Relaxed structures from a DFT study of Nb on Cu's site in Cu (Fm-3m)

They can include metastable forms and reference structures, such as a clean host or a free molecule. Learned potentials proposed many of the starting structures, and made any amorphous part.

A periodic cell (Cu107Nb), relaxed in PBEsol:
108
Lattice="0 0 10.6901 10.6901 0 0 0 10.6901 0" pbc="T T T"
Cu 1.779 0.004 1.78
Cu 5.298 0.002 1.823
Cu 8.951 0.003 1.823
Cu 0.012 1.797 1.79
Cu 3.547 1.797 1.79
Cu 7.125 1.829 1.823
Cu 1.779 3.574 1.785
Cu 5.331 3.581 1.79
Cu 8.918 3.582 1.79
Cu 0.006 5.349 1.785
Cu 3.553 5.349 1.785
Cu 7.124 5.348 1.779
Cu 1.779 7.123 1.785
Cu 5.33 7.117 1.79
Cu 8.918 7.116 1.79
Cu 0.012 8.9 1.79
Cu 3.546 8.9 1.79
Cu 7.125 8.868 1.823
Cu 0.018 0.003 3.58
Cu 3.541 0.003 3.58
Cu 7.125 0.003 3.567
Cu 1.779 1.792 3.567
Cu 5.331 1.797 3.574
Cu 8.919 1.797 3.575
Cu 0.004 3.573 3.566
Cu 3.555 3.573 3.566
Cu 7.125 3.587 3.58
Cu 1.78 5.348 3.566
Cu 5.335 5.349 3.567
Cu 8.914 5.349 3.568
Cu 0.004 7.124 3.566
Cu 3.555 7.124 3.566
Cu 7.124 7.11 3.58
Cu 1.779 8.905 3.568
Cu 5.331 8.899 3.575
Cu 8.918 8.899 3.575
Cu 1.779 0.003 5.341
Cu 5.341 0.004 5.341
Cu 8.908 0.003 5.341
Cu 0.006 1.793 5.341
Cu 3.553 1.793 5.341
Cu 7.125 1.787 5.342
Cu 1.779 3.573 5.341
Cu 5.335 3.575 5.341
Cu 8.914 3.575 5.342
Cu 0.004 5.348 5.341
Cu 3.555 5.348 5.341
Cu 7.125 5.348 5.341
Cu 1.78 7.124 5.341
Cu 5.335 7.122 5.342
Cu 8.914 7.122 5.342
Cu 0.006 8.904 5.342
Cu 3.553 8.904 5.342
Cu 7.125 8.91 5.341
Cu 0.018 0.003 7.103
Cu 3.541 0.004 7.103
Cu 7.125 0.003 7.115
Cu 1.779 1.792 7.115
Cu 5.331 1.798 7.108
Cu 8.918 1.797 7.108
Cu 0.004 3.573 7.117
Cu 3.555 3.573 7.117
Cu 7.125 3.587 7.103
Cu 1.779 5.348 7.117
Cu 5.336 5.348 7.115
Cu 8.914 5.348 7.115
Cu 0.004 7.124 7.117
Cu 3.555 7.124 7.117
Cu 7.124 7.11 7.103
Cu 1.779 8.904 7.115
Cu 5.331 8.9 7.108
Cu 8.918 8.899 7.108
Cu 1.779 0.003 8.903
Cu 5.298 0.003 8.859
Cu 8.951 0.003 8.86
Cu 0.012 1.797 8.892
Cu 3.547 1.797 8.893
Cu 7.125 1.829 8.859
Cu 1.779 3.574 8.898
Cu 5.331 3.581 8.893
Cu 8.918 3.582 8.893
Cu 0.006 5.348 8.898
Cu 3.553 5.348 8.898
Cu 7.124 5.348 8.903
Cu 1.779 7.122 8.898
Cu 5.331 7.116 8.892
Cu 8.918 7.115 8.893
Cu 0.012 8.899 8.893
Cu 3.546 8.9 8.893
Cu 7.125 8.867 8.86
Cu 0.004 0.003 10.686
Cu 3.554 0.003 10.686
Nb 7.125 0.004 10.687
Cu 1.779 1.787 10.686
Cu 5.298 1.83 10.686
Cu 8.951 1.83 10.686
Cu 0.018 3.587 10.687
Cu 3.541 3.587 10.687
Cu 7.124 3.573 10.686
Cu 1.78 5.348 10.687
Cu 5.341 5.348 10.686
Cu 8.908 5.348 10.687
Cu 0.018 7.11 10.687
Cu 3.541 7.11 10.686
Cu 7.124 7.124 10.687
Cu 1.779 8.91 10.686
Cu 5.298 8.867 10.686
Cu 8.951 8.866 10.686
